Relaxed structures from a DFT study of interstitial H in amorphous Ga2O3

They can include metastable forms and reference structures, such as a clean host or a free molecule. Learned potentials proposed many of the starting structures, and made any amorphous part.

A periodic cell (Ga72HO108, charge -1), relaxed in r2SCAN:
181
Lattice="12.9476 0 0 0 12.9476 0 0 0 12.9476" pbc="T T T"
O 11.883 6.209 0.02
O 0.245 8.621 0.191
O 10.473 0.503 0.348
O 6.109 11.587 0.266
O 2.599 7.038 0.379
Ga 9.181 4.83 0.503
Ga 2.109 8.797 0.457
O 4.315 9.65 0.501
Ga 12.304 10.239 0.511
O 0.309 3.949 0.634
Ga 6.437 5.932 0.56
O 0.329 0.916 0.758
Ga 7.076 2.576 0.814
Ga 6.266 9.721 0.828
O 10.484 3.651 1.043
O 8.197 9.656 0.975
O 3.955 3.871 1.078
O 7.444 4.429 1.091
Ga 3.357 11.163 1.097
O 5.632 1.555 1.379
Ga 3.623 5.683 1.442
Ga 10.217 1.903 1.522
O 9.412 6.376 1.489
O 6.761 7.469 1.549
Ga 11.222 6.919 1.554
O 10.482 8.637 1.637
O 2.411 1.841 1.704
Ga 5.827 12.707 1.696
Ga 8.561 8.006 1.917
O 2.036 10.066 1.858
O 8.426 1.969 2.151
Ga 0.488 4.77 2.22
O 4.1 12.407 2.166
Ga 4.118 2.418 2.253
O 12.044 10.776 2.275
Ga 0.545 1.686 2.419
O 2.206 5.44 2.634
O 5.026 6.015 2.731
O 5.994 9.731 2.677
O 11.489 1.508 2.821
O 12.28 6.161 2.87
Ga 5.433 7.923 3.013
O 7.038 12.293 3.025
O 3.592 8.099 3.097
Ga 10.643 9.796 3.078
O 5.542 3.331 3.281
O 1.142 0.162 3.383
O 0.408 3.295 3.435
Ga 7.858 0.915 3.519
Ga 0.071 11.64 3.615
O 8.267 8.5 3.717
O 9.269 10.892 3.694
Ga 2.436 9.48 3.768
Ga 7.388 10.394 3.765
Ga 3.024 12.878 3.811
O 3.907 1.571 3.935
Ga 6.045 4.963 3.861
Ga 2.633 6.678 3.937
H 3.279 11.271 3.901
O 1.313 7.933 4.054
O 7.727 5.624 4.248
O 11.347 8.547 4.205
Ga 10.756 1.97 4.44
O 10.176 3.695 4.407
Ga 12.703 7.134 4.492
O 9.393 0.718 4.596
O 1.126 10.539 4.634
O 5.784 7.638 4.843
O 11.633 12.003 4.776
O 6.943 1.696 4.934
Ga 5.239 2.509 4.966
Ga 7.685 7.357 5.085
Ga 0.127 3.633 5.221
Ga 9.12 4.838 5.267
O 0.597 5.477 5.269
Ga 9.786 11.766 5.293
O 6.494 10.228 5.403
O 3.174 5.931 5.487
O 3.397 9.604 5.507
O 5.586 4.439 5.611
O 9.553 6.744 5.747
O 2.684 12.89 5.717
O 12.036 1.657 5.853
Ga 10.577 8.346 5.875
Ga 5.04 8.949 6.094
Ga 2.228 11.063 6.099
O 8.05 12.268 6.095
O 1.68 3.16 6.172
Ga 8.179 1.135 6.261
O 12.139 7.452 6.305
O 9.963 10.003 6.29
Ga 12.173 12.744 6.399
Ga 2.564 1.57 6.584
O 4.379 2.044 6.58
O 11.877 4.131 6.623
Ga 1.97 5.03 6.648
Ga 4.675 5.688 6.56
O 9.522 2.198 6.932
O 7.466 7.53 6.94
Ga 6.735 11.3 6.945
O 8.461 4.728 7.011
O 0.596 11.8 7.059
O 10.503 12.409 7.134
Ga 12.161 5.888 7.253
O 4.708 7.357 7.345
Ga 11.244 2.633 7.442
O 7.156 1.863 7.658
O 3.507 4.779 7.734
O 5.583 9.865 7.721
Ga 8.968 6.462 7.767
Ga 5.437 1.409 7.936
O 2.887 10.923 7.88
O 5.507 12.491 7.861
O 0.871 5.72 8.042
Ga 9.868 10.87 7.963
Ga 8.432 3.234 8.149
Ga 7.542 8.908 8.179
O 1.884 1.042 8.262
O 8.023 10.692 8.27
O 10.766 6.051 8.395
O 9.391 8.303 8.395
Ga 1.657 12.143 8.581
O 12.139 1.733 8.821
Ga 4.493 11.165 8.767
O 10.164 3.403 9.056
Ga 5.105 7.147 9.118
O 4.49 2.232 9.336
Ga 3.721 3.968 9.343
O 5.486 5.355 9.38
O 1.744 3.563 9.527
O 8.563 5.868 9.541
O 6.679 8.021 9.534
O 10.799 10.387 9.464
Ga 0.905 1.935 9.61
O 7.443 3.369 9.739
Ga 0.823 5.154 9.823
Ga 10.413 8.578 9.896
O 0.672 11.346 9.894
Ga 10.336 5.091 9.979
O 3.228 12.34 9.993
Ga 10.694 1.875 10.106
O 8.959 1.18 10.282
Ga 7.064 5.058 10.298
O 11.976 7.967 10.412
O 5.244 10.699 10.452
Ga 4.141 0.864 10.616
O 12.151 4.878 10.595
O 4.089 7.722 10.571
O 6 0.485 10.72
Ga 11.902 11.24 10.728
Ga 7.243 1.965 10.92
O 11.149 12.931 10.871
O 1.42 6.465 10.989
O 3.523 4.645 11.063
O 0.99 1.024 11.207
Ga 7.426 7.845 11.185
O 9.072 8.61 11.248
Ga 1.825 11.416 11.378
Ga 6.477 11.769 11.402
Ga 4.439 9.342 11.528
O 11.576 2.458 11.624
Ga 3.224 6.433 11.634
O 8.335 11.569 11.59
O 2.52 9.687 11.714
O 9.87 4.728 11.756
O 7.282 6.136 11.84
Ga 12.838 7.26 11.803
Ga 9.304 0.232 11.882
O 3.521 1.902 11.967
O 6.163 3.235 12.013
O 6.284 8.954 12.074
Ga 12.202 0.79 12.265
Ga 4.377 3.544 12.289
O 10.887 10.404 12.268
O 0.146 11.461 12.318
Ga 9.127 10.068 12.406
Ga 11.76 4.19 12.463
O 7.926 1.416 12.57
O 2.761 12.316 12.724
Ga 2.058 1.147 12.941
O 4.754 5.966 12.883

A periodic cell (Ga72HO108, charge -1), relaxed in HSE06:
181
Lattice="12.9476 0 0 0 12.9476 0 0 0 12.9476" pbc="T T T"
O 11.885 6.221 0.031
O 0.259 8.619 0.182
O 10.471 0.525 0.343
O 6.128 11.602 0.269
O 2.66 7.056 0.368
Ga 2.117 8.798 0.448
Ga 9.19 4.826 0.498
Ga 6.456 5.923 0.523
O 4.324 9.685 0.491
Ga 12.311 10.231 0.507
O 0.299 3.97 0.637
O 0.321 0.936 0.75
Ga 7.07 2.567 0.813
Ga 6.266 9.746 0.819
O 10.481 3.647 1.034
O 8.191 9.626 0.953
O 3.921 3.853 1.086
O 7.453 4.421 1.057
Ga 3.346 11.171 1.096
O 5.64 1.551 1.41
Ga 3.629 5.667 1.446
Ga 10.211 1.908 1.529
O 9.409 6.371 1.487
Ga 11.211 6.912 1.564
O 6.754 7.422 1.566
O 10.471 8.624 1.649
O 2.408 1.818 1.711
Ga 5.825 12.702 1.71
Ga 8.546 7.994 1.918
O 2.047 10.055 1.854
O 8.422 1.959 2.153
Ga 0.485 4.774 2.225
O 4.101 12.396 2.168
Ga 4.114 2.407 2.258
O 12.045 10.76 2.271
Ga 0.54 1.681 2.42
O 2.193 5.467 2.623
O 6.018 9.717 2.663
O 11.482 1.522 2.827
O 4.972 6.021 2.779
O 12.279 6.163 2.875
Ga 5.436 7.922 3.013
O 7.044 12.289 3.027
O 3.6 8.118 3.109
Ga 10.642 9.787 3.078
O 5.523 3.342 3.296
O 1.129 0.152 3.372
O 0.408 3.293 3.435
Ga 7.859 0.909 3.523
Ga 0.067 11.627 3.61
O 8.266 8.491 3.714
O 9.268 10.876 3.703
Ga 2.434 9.474 3.776
Ga 7.389 10.389 3.768
Ga 3.008 12.888 3.81
O 3.909 1.566 3.937
Ga 6.016 4.97 3.883
Ga 2.666 6.681 3.933
H 3.281 11.29 3.917
O 1.332 7.921 4.071
O 11.358 8.546 4.201
O 7.704 5.62 4.263
Ga 10.749 1.963 4.447
O 10.155 3.679 4.429
Ga 12.716 7.135 4.489
O 9.389 0.712 4.6
O 1.133 10.541 4.628
O 5.791 7.656 4.842
O 11.63 11.992 4.769
O 6.939 1.688 4.933
Ga 5.238 2.503 4.968
Ga 7.681 7.356 5.084
Ga 0.139 3.629 5.22
Ga 9.103 4.837 5.265
O 0.59 5.47 5.284
Ga 9.784 11.759 5.297
O 6.497 10.235 5.402
O 3.172 5.929 5.494
O 3.401 9.62 5.505
O 5.569 4.44 5.628
O 9.555 6.738 5.738
O 2.657 12.904 5.713
O 12.027 1.64 5.854
Ga 10.583 8.336 5.863
Ga 5.04 8.96 6.093
Ga 2.233 11.072 6.093
O 8.054 12.27 6.107
O 1.685 3.159 6.172
Ga 8.171 1.135 6.266
O 12.138 7.439 6.292
O 9.977 9.989 6.288
Ga 12.173 12.729 6.387
Ga 2.561 1.57 6.592
O 4.377 2.03 6.579
O 11.89 4.11 6.619
Ga 1.967 5.03 6.647
Ga 4.663 5.684 6.583
O 7.488 7.53 6.937
Ga 6.741 11.295 6.949
O 9.517 2.181 6.951
O 8.467 4.722 7.012
O 0.599 11.799 7.055
O 10.511 12.387 7.125
Ga 12.169 5.873 7.232
O 4.713 7.363 7.339
Ga 11.239 2.622 7.434
O 7.148 1.877 7.655
O 3.494 4.777 7.746
O 5.579 9.878 7.715
Ga 8.99 6.455 7.753
Ga 5.437 1.407 7.936
O 2.896 10.944 7.875
O 5.521 12.494 7.869
O 0.869 5.713 8.042
Ga 9.883 10.855 7.957
Ga 8.431 3.233 8.154
Ga 7.576 8.897 8.175
O 1.871 1.042 8.266
O 8.038 10.677 8.255
O 10.778 6.033 8.375
O 9.414 8.299 8.394
Ga 1.656 12.141 8.577
O 12.126 1.742 8.825
Ga 4.501 11.172 8.767
O 10.159 3.407 9.055
Ga 5.113 7.171 9.111
O 4.475 2.223 9.328
Ga 3.675 3.936 9.34
O 5.503 5.389 9.35
O 1.725 3.562 9.538
O 8.586 5.876 9.526
O 6.686 8.044 9.528
O 10.811 10.392 9.467
Ga 0.889 1.931 9.611
O 7.444 3.381 9.75
Ga 0.819 5.165 9.823
Ga 10.42 8.589 9.9
O 0.674 11.361 9.896
Ga 10.346 5.092 9.972
O 3.234 12.343 9.998
Ga 10.685 1.888 10.105
Ga 7.074 5.09 10.249
O 8.959 1.194 10.293
O 11.966 7.949 10.418
O 5.251 10.709 10.459
Ga 4.139 0.867 10.622
O 12.154 4.89 10.598
O 4.1 7.726 10.573
O 5.997 0.496 10.724
Ga 11.906 11.255 10.734
Ga 7.236 1.978 10.93
O 11.148 12.939 10.882
O 3.54 4.646 11.043
O 1.426 6.46 11
O 0.976 1.037 11.211
Ga 7.423 7.865 11.18
O 9.065 8.632 11.233
Ga 1.826 11.413 11.377
Ga 6.48 11.786 11.404
Ga 4.441 9.351 11.528
O 11.569 2.476 11.615
Ga 3.239 6.43 11.623
O 8.336 11.579 11.601
O 2.529 9.691 11.714
O 9.884 4.752 11.756
O 7.278 6.148 11.806
Ga 12.837 7.257 11.805
Ga 9.302 0.243 11.885
O 3.507 1.909 11.963
O 6.144 3.201 12.037
O 6.27 8.939 12.086
Ga 12.193 0.822 12.262
Ga 4.37 3.554 12.297
O 10.89 10.401 12.273
O 0.151 11.442 12.312
Ga 9.131 10.074 12.404
Ga 11.759 4.203 12.462
O 7.927 1.42 12.57
O 2.747 12.319 12.725
Ga 2.053 1.148 12.942
O 4.764 5.895 12.882

A periodic cell (Ga72HO108, charge -1), relaxed in r2SCAN:
181
Lattice="12.9476 0 0 0 12.9476 0 0 0 12.9476" pbc="T T T"
O 0.191 8.574 0.019
Ga 2.129 1.17 0.068
O 12.101 6.004 0.279
O 2.624 7.099 0.279
Ga 2.037 8.844 0.331
Ga 12.219 10.188 0.337
O 10.473 0.551 0.353
Ga 9.156 4.81 0.445
O 5.969 11.578 0.408
Ga 6.423 5.886 0.474
O 4.159 9.703 0.542
O 0.398 0.937 0.735
H 9.895 11.15 0.843
O 0.172 3.612 0.948
O 7.984 9.424 0.942
Ga 6.111 9.702 0.864
O 3.688 3.886 1.045
O 7.442 4.397 0.984
O 10.408 3.621 1.074
Ga 3.223 11.17 1.187
O 5.532 1.4 1.346
Ga 7.047 2.567 1.281
Ga 3.531 5.734 1.397
Ga 10.108 1.892 1.539
O 9.384 6.34 1.472
Ga 11.167 6.889 1.602
O 10.445 8.608 1.584
O 2.641 1.586 1.845
O 6.679 7.196 1.752
O 1.893 10.016 1.807
Ga 8.456 7.915 1.935
Ga 5.622 12.607 1.907
O 12.059 10.761 2.136
Ga 4.239 2.552 2.186
O 8.422 1.847 2.346
Ga 0.212 1.923 2.281
Ga 0.366 4.819 2.3
O 2.048 5.573 2.54
O 3.919 12.157 2.598
O 5.921 9.642 2.724
O 11.368 1.551 2.842
O 5.95 3.313 2.868
O 4.744 5.925 2.89
O 12.176 6.168 2.983
O 3.541 8.09 3.022
Ga 10.638 9.834 2.973
Ga 5.374 7.836 3.058
O 6.92 12.204 3.147
O 0.886 0.424 3.355
Ga 0.045 11.74 3.432
Ga 2.768 0.525 3.513
O 0.378 3.349 3.518
Ga 7.853 0.735 3.664
Ga 6.101 4.927 3.684
O 8.228 8.453 3.74
Ga 2.384 9.418 3.676
O 9.228 10.869 3.659
Ga 7.366 10.287 3.779
Ga 2.647 6.658 3.9
O 3.945 1.997 3.95
O 11.371 8.609 4.143
O 1.332 7.946 4.173
O 7.698 5.618 4.269
O 1.423 10.859 4.302
O 10.123 3.698 4.424
Ga 10.705 1.992 4.514
Ga 12.699 7.154 4.525
O 9.422 0.655 4.668
O 11.643 11.868 4.689
O 5.73 7.58 4.892
O 6.953 1.691 4.979
Ga 5.305 2.532 5.081
Ga 7.654 7.335 5.137
Ga 0.138 3.592 5.296
Ga 9.096 4.844 5.305
O 3.499 9.784 5.309
Ga 9.779 11.698 5.28
O 2.765 0.103 5.406
O 5.501 4.399 5.403
O 0.553 5.481 5.364
O 3.13 5.952 5.474
O 6.535 10.159 5.455
O 9.529 6.734 5.718
O 12.037 1.614 5.849
Ga 10.541 8.316 5.765
Ga 2.389 11.249 5.908
Ga 5.042 9.006 6.095
O 8.022 12.262 6.101
O 1.73 3.163 6.182
O 9.847 9.917 6.224
O 12.102 7.475 6.294
Ga 12.187 12.696 6.274
Ga 8.203 1.119 6.351
Ga 4.69 5.739 6.423
Ga 2.626 1.583 6.556
O 4.441 1.994 6.646
O 11.893 4.066 6.657
Ga 1.995 5.024 6.677
O 0.699 11.806 6.851
O 9.567 2.178 6.965
O 8.451 4.735 7.042
O 7.485 7.512 6.996
Ga 6.759 11.272 6.998
O 10.553 12.278 7.066
Ga 12.201 5.861 7.192
O 4.704 7.377 7.305
Ga 11.273 2.609 7.544
O 7.197 1.919 7.687
O 3.598 4.78 7.66
O 3.002 11.096 7.738
Ga 8.996 6.459 7.844
O 5.536 9.909 7.752
Ga 9.901 10.728 7.907
Ga 5.508 1.428 8.033
O 5.609 12.522 7.968
O 0.89 5.697 8.065
O 1.904 0.988 8.181
Ga 8.532 3.273 8.224
O 10.795 5.992 8.323
Ga 7.59 8.874 8.261
O 8.057 10.665 8.28
Ga 1.633 12.102 8.455
O 9.379 8.299 8.553
Ga 4.525 11.24 8.826
O 12.175 1.658 8.869
O 10.258 3.409 9.1
Ga 5.081 7.181 9.091
Ga 3.837 4.052 9.314
O 10.986 10.254 9.286
O 4.503 2.279 9.361
O 5.454 5.393 9.426
O 1.782 3.49 9.452
Ga 0.957 1.86 9.592
O 8.588 5.858 9.596
O 6.623 8.054 9.585
O 7.479 3.399 9.738
Ga 0.87 5.061 9.829
O 0.698 11.357 9.82
O 3.276 12.389 10.029
Ga 10.472 5.393 10.102
Ga 10.706 1.898 10.181
Ga 10.29 8.711 10.167
Ga 7.044 5.056 10.367
O 8.936 1.306 10.456
O 3.977 7.806 10.467
O 5.278 10.742 10.536
Ga 11.902 11.255 10.584
Ga 4.129 0.962 10.674
O 12.258 4.797 10.716
O 11.236 7.266 10.72
O 5.974 0.611 10.895
O 1.3 6.562 10.891
O 11.115 12.899 10.852
O 3.336 4.758 10.984
Ga 7.195 2.152 11.079
O 1.098 0.87 11.165
Ga 7.329 7.976 11.274
O 8.826 8.964 11.307
Ga 1.814 11.63 11.34
Ga 3.105 6.539 11.507
Ga 4.334 9.407 11.522
Ga 6.407 11.879 11.549
O 2.451 9.817 11.65
O 11.705 2.369 11.664
O 6.035 3.56 11.747
O 9.974 4.706 11.78
Ga 12.692 7.07 11.822
O 11.037 10.021 11.83
O 8.238 11.701 11.755
O 7.349 6.223 11.864
Ga 9.178 0.346 12.015
O 3.47 2.034 11.997
O 5.982 8.742 12.215
Ga 12.239 0.636 12.259
Ga 4.306 3.759 12.252
O 0.077 11.564 12.297
Ga 11.748 4.043 12.544
O 7.894 1.704 12.749
Ga 9.206 10.265 12.68
O 2.797 12.355 12.804
O 4.72 5.837 12.854

A periodic cell (Ga72HO108, charge -1), relaxed in HSE06:
181
Lattice="12.9476 0 0 0 12.9476 0 0 0 12.9476" pbc="T T T"
O 0.19 8.585 0.009
Ga 2.136 1.166 0.073
O 10.471 0.559 0.346
O 12.087 6.021 0.274
O 2.634 7.106 0.277
Ga 2.03 8.842 0.326
Ga 12.218 10.199 0.329
Ga 9.156 4.811 0.447
O 5.975 11.585 0.406
Ga 6.424 5.889 0.466
O 4.176 9.713 0.532
O 0.4 0.972 0.72
H 9.912 11.14 0.84
O 7.99 9.414 0.929
Ga 6.122 9.71 0.854
O 0.153 3.632 0.963
O 3.7 3.884 1.05
O 7.44 4.396 0.96
O 10.395 3.613 1.061
Ga 3.23 11.164 1.181
Ga 7.055 2.572 1.289
O 5.549 1.401 1.365
Ga 3.535 5.73 1.401
Ga 10.106 1.889 1.538
O 9.38 6.335 1.478
Ga 11.161 6.878 1.612
O 10.435 8.591 1.606
O 6.678 7.191 1.749
O 2.657 1.583 1.843
O 1.914 10.002 1.807
Ga 8.454 7.914 1.935
Ga 5.628 12.605 1.907
O 12.061 10.75 2.134
Ga 4.251 2.548 2.187
O 8.422 1.837 2.345
Ga 0.199 1.922 2.282
Ga 0.376 4.816 2.32
O 2.054 5.577 2.543
O 3.923 12.159 2.584
O 5.939 9.641 2.712
O 11.361 1.564 2.845
O 5.955 3.327 2.865
O 4.739 5.932 2.901
O 12.185 6.168 2.985
O 3.553 8.093 3.038
Ga 10.644 9.826 2.977
Ga 5.384 7.845 3.057
O 6.926 12.205 3.144
O 0.891 0.408 3.322
Ga 0.047 11.73 3.429
Ga 2.77 0.525 3.501
O 0.38 3.34 3.525
Ga 7.851 0.734 3.666
Ga 6.084 4.928 3.699
O 8.223 8.449 3.738
Ga 2.385 9.411 3.684
O 9.232 10.854 3.669
Ga 7.367 10.285 3.782
O 3.958 1.989 3.945
Ga 2.67 6.654 3.903
O 11.384 8.607 4.148
O 1.346 7.932 4.181
O 7.68 5.616 4.286
O 1.42 10.85 4.301
O 10.108 3.691 4.442
Ga 10.695 1.99 4.519
Ga 12.71 7.151 4.528
O 9.417 0.651 4.668
O 11.644 11.872 4.681
O 5.737 7.601 4.888
O 6.947 1.682 4.979
Ga 5.302 2.524 5.089
Ga 7.651 7.336 5.136
Ga 0.141 3.583 5.303
Ga 9.088 4.851 5.305
O 3.494 9.789 5.314
Ga 9.779 11.695 5.281
O 2.746 0.108 5.394
O 5.486 4.391 5.411
O 0.551 5.469 5.372
O 3.127 5.944 5.482
O 6.532 10.169 5.452
O 9.53 6.733 5.708
O 12.029 1.611 5.845
Ga 10.547 8.307 5.761
Ga 2.384 11.254 5.905
Ga 5.04 9.015 6.091
O 8.027 12.263 6.112
O 1.73 3.157 6.186
O 9.865 9.909 6.225
O 12.1 7.459 6.289
Ga 12.183 12.694 6.265
Ga 8.195 1.118 6.353
Ga 4.675 5.723 6.442
Ga 2.621 1.574 6.558
O 4.436 1.974 6.644
O 11.899 4.057 6.659
Ga 1.986 5.019 6.679
O 0.697 11.814 6.847
O 9.561 2.167 6.971
O 8.457 4.732 7.043
O 7.502 7.512 6.993
Ga 6.76 11.269 7
O 10.558 12.266 7.055
Ga 12.199 5.851 7.193
O 4.717 7.367 7.303
Ga 11.261 2.611 7.547
O 7.189 1.927 7.68
O 3.584 4.773 7.671
O 5.525 9.919 7.741
O 3 11.113 7.734
Ga 8.998 6.449 7.846
Ga 9.905 10.723 7.899
Ga 5.507 1.425 8.032
O 5.616 12.523 7.974
O 0.882 5.687 8.068
O 1.894 0.986 8.18
Ga 8.53 3.271 8.225
O 10.793 5.982 8.321
Ga 7.608 8.862 8.26
O 8.062 10.649 8.264
Ga 1.626 12.101 8.453
O 9.387 8.29 8.556
Ga 4.523 11.246 8.82
O 12.172 1.674 8.87
O 10.251 3.4 9.096
Ga 5.083 7.185 9.091
Ga 3.83 4.048 9.321
O 10.98 10.263 9.288
O 4.496 2.276 9.356
O 5.451 5.398 9.42
O 1.776 3.493 9.474
Ga 0.952 1.862 9.589
O 8.588 5.853 9.594
O 6.625 8.061 9.578
O 7.482 3.397 9.741
Ga 0.863 5.063 9.834
O 0.699 11.357 9.821
O 3.276 12.394 10.032
Ga 10.473 5.408 10.108
Ga 10.704 1.903 10.184
Ga 10.296 8.718 10.164
Ga 7.037 5.054 10.357
O 8.939 1.309 10.47
O 3.982 7.804 10.473
O 5.27 10.752 10.535
Ga 11.902 11.265 10.582
Ga 4.128 0.964 10.673
O 12.253 4.807 10.719
O 11.246 7.277 10.708
O 11.128 12.909 10.848
O 5.971 0.615 10.898
O 1.299 6.557 10.898
O 3.345 4.761 10.988
Ga 7.19 2.156 11.083
O 1.094 0.874 11.159
Ga 7.33 7.982 11.266
O 8.831 8.963 11.299
Ga 1.813 11.631 11.339
Ga 3.104 6.54 11.509
Ga 4.337 9.412 11.522
Ga 6.405 11.884 11.546
O 11.699 2.381 11.663
O 6.024 3.562 11.73
O 2.457 9.822 11.66
O 9.979 4.728 11.787
O 7.331 6.23 11.848
Ga 12.688 7.076 11.822
O 11.04 10.028 11.824
O 8.235 11.709 11.765
Ga 9.168 0.355 12.025
O 3.47 2.03 11.998
Ga 12.247 0.652 12.246
O 5.992 8.758 12.204
Ga 4.304 3.757 12.256
O 0.076 11.57 12.294
Ga 11.743 4.052 12.547
Ga 9.205 10.264 12.672
O 7.886 1.708 12.751
O 2.784 12.35 12.808
O 4.718 5.833 12.865

A periodic cell (Ga72HO108, charge -1), relaxed in r2SCAN:
181
Lattice="12.9476 0 0 0 12.9476 0 0 0 12.9476" pbc="T T T"
Ga 2.143 1.104 0.096
Ga 2.046 8.818 0.174
O 10.486 0.408 0.347
O 12.124 6.02 0.271
O 2.63 7.072 0.267
Ga 12.331 10.254 0.444
O 6.031 11.62 0.389
Ga 9.134 4.815 0.493
O 4.273 9.669 0.485
Ga 6.421 5.92 0.561
O 0.392 0.927 0.721
Ga 6.999 2.528 0.924
Ga 6.222 9.741 0.854
O 0.158 3.628 0.968
O 10.369 3.58 1.049
O 8.178 9.661 0.984
O 3.704 3.879 1.119
O 7.42 4.428 1.109
Ga 3.274 11.121 1.107
Ga 10.018 1.82 1.444
Ga 3.562 5.742 1.431
O 9.408 6.387 1.447
O 5.56 1.421 1.451
Ga 11.202 6.898 1.6
O 6.75 7.451 1.556
O 10.5 8.63 1.66
O 1.924 9.943 1.668
O 2.657 1.522 1.84
Ga 8.555 8.016 1.908
Ga 5.638 12.599 1.924
O 8.316 1.89 2.232
O 12.061 10.807 2.223
Ga 0.154 1.93 2.262
Ga 4.199 2.518 2.281
Ga 0.405 4.815 2.34
O 3.933 12.096 2.549
O 2.104 5.559 2.599
O 5.008 5.979 2.7
O 5.989 9.708 2.704
O 11.301 1.548 2.77
O 12.22 6.196 2.982
Ga 5.425 7.899 3.003
O 3.564 8.019 2.995
Ga 10.68 9.824 3.084
O 5.743 3.305 3.201
O 6.957 12.242 3.163
O 0.837 0.487 3.362
Ga 2.715 0.411 3.528
O 0.334 3.347 3.522
Ga 2.401 9.404 3.531
Ga 0.039 11.798 3.546
Ga 7.81 0.858 3.633
O 8.285 8.506 3.71
O 9.302 10.916 3.711
Ga 6.105 4.965 3.799
Ga 7.42 10.37 3.796
O 3.844 1.861 4.012
Ga 2.606 6.683 3.971
O 1.606 10.96 4.084
O 1.328 7.995 4.181
O 11.391 8.602 4.239
O 7.741 5.659 4.266
Ga 10.693 2.007 4.449
O 10.069 3.705 4.4
Ga 12.703 7.162 4.558
O 9.385 0.707 4.657
O 5.783 7.619 4.822
O 11.718 11.943 4.865
O 6.926 1.689 5.031
Ga 5.272 2.576 5.012
Ga 7.692 7.384 5.094
O 3.578 9.691 5.212
Ga 0.095 3.535 5.315
Ga 9.101 4.857 5.317
O 0.578 5.478 5.343
Ga 9.828 11.787 5.335
O 2.63 12.927 5.444
O 5.568 4.455 5.545
O 3.174 5.899 5.475
O 6.604 10.168 5.464
O 11.995 1.738 5.814
O 9.575 6.764 5.763
Ga 10.596 8.369 5.9
Ga 2.472 11.04 5.864
Ga 5.107 8.995 6.06
O 1.694 3.126 6.202
O 8.033 12.286 6.155
O 9.915 9.993 6.287
Ga 8.178 1.145 6.372
O 12.174 7.506 6.362
Ga 2.599 1.501 6.539
Ga 4.689 5.715 6.534
Ga 12.274 12.734 6.534
O 4.396 2.03 6.616
O 11.833 4.146 6.633
Ga 1.989 4.974 6.651
O 0.814 10.357 6.654
O 7.455 7.524 6.944
O 9.529 2.199 7.034
H 0.97 9.465 6.993
Ga 6.739 11.306 7.017
O 8.453 4.749 7.065
O 10.499 12.371 7.144
Ga 12.218 5.876 7.222
O 4.686 7.401 7.295
Ga 11.253 2.645 7.478
O 7.172 1.955 7.739
O 3.547 4.786 7.724
O 5.494 9.949 7.709
O 2.913 11.236 7.726
Ga 9.027 6.464 7.77
O 5.584 12.556 7.945
Ga 5.464 1.452 7.982
Ga 9.882 10.828 7.969
Ga 1.139 11.946 8.027
O 0.899 5.645 8.075
O 1.906 0.886 8.154
Ga 7.579 8.898 8.175
Ga 8.488 3.277 8.257
O 8.04 10.674 8.321
O 10.82 6.046 8.353
O 9.418 8.313 8.362
Ga 4.412 11.347 8.803
O 12.156 1.792 8.869
O 10.208 3.514 9.132
Ga 5.098 7.211 9.072
Ga 3.696 3.925 9.314
O 5.525 5.438 9.349
O 4.546 2.266 9.397
O 10.903 10.258 9.427
Ga 0.992 1.745 9.52
O 1.784 3.43 9.5
O 6.663 8.073 9.529
O 8.644 5.995 9.585
O 0.654 11.349 9.714
O 7.469 3.465 9.849
Ga 0.867 5.013 9.834
Ga 10.317 8.544 9.944
Ga 10.717 1.986 10.143
Ga 10.488 5.325 10.082
O 3.356 12.419 10.105
Ga 7.117 5.199 10.235
O 8.977 1.261 10.302
O 5.304 10.749 10.45
O 4.087 7.768 10.54
Ga 11.933 11.249 10.647
Ga 4.209 0.953 10.728
O 12.26 4.779 10.735
O 11.373 7.302 10.658
O 11.13 12.905 10.828
O 6.054 0.574 10.873
O 1.384 6.472 10.907
Ga 7.281 2.066 11.028
O 3.484 4.675 11.002
O 1.045 0.833 11.138
Ga 7.365 7.906 11.204
O 8.954 8.763 11.213
Ga 1.877 11.666 11.177
Ga 3.214 6.457 11.537
Ga 4.425 9.429 11.485
Ga 6.431 11.824 11.505
O 2.531 9.822 11.565
O 11.61 2.375 11.708
O 8.292 11.644 11.685
Ga 9.336 0.261 11.85
O 9.963 4.788 11.811
O 7.275 6.182 11.849
Ga 12.761 7.041 11.808
O 3.439 2 12.005
O 6.219 8.965 12.113
Ga 12.262 0.666 12.227
O 6.072 3.154 12.176
O 10.896 10.371 12.218
O 0.164 11.487 12.216
Ga 4.325 3.664 12.34
Ga 9.12 10.14 12.441
O 8.097 1.615 12.643
Ga 11.722 4.058 12.581
O 2.792 12.313 12.765
O 4.738 5.812 12.86
O 0.185 8.608 12.881
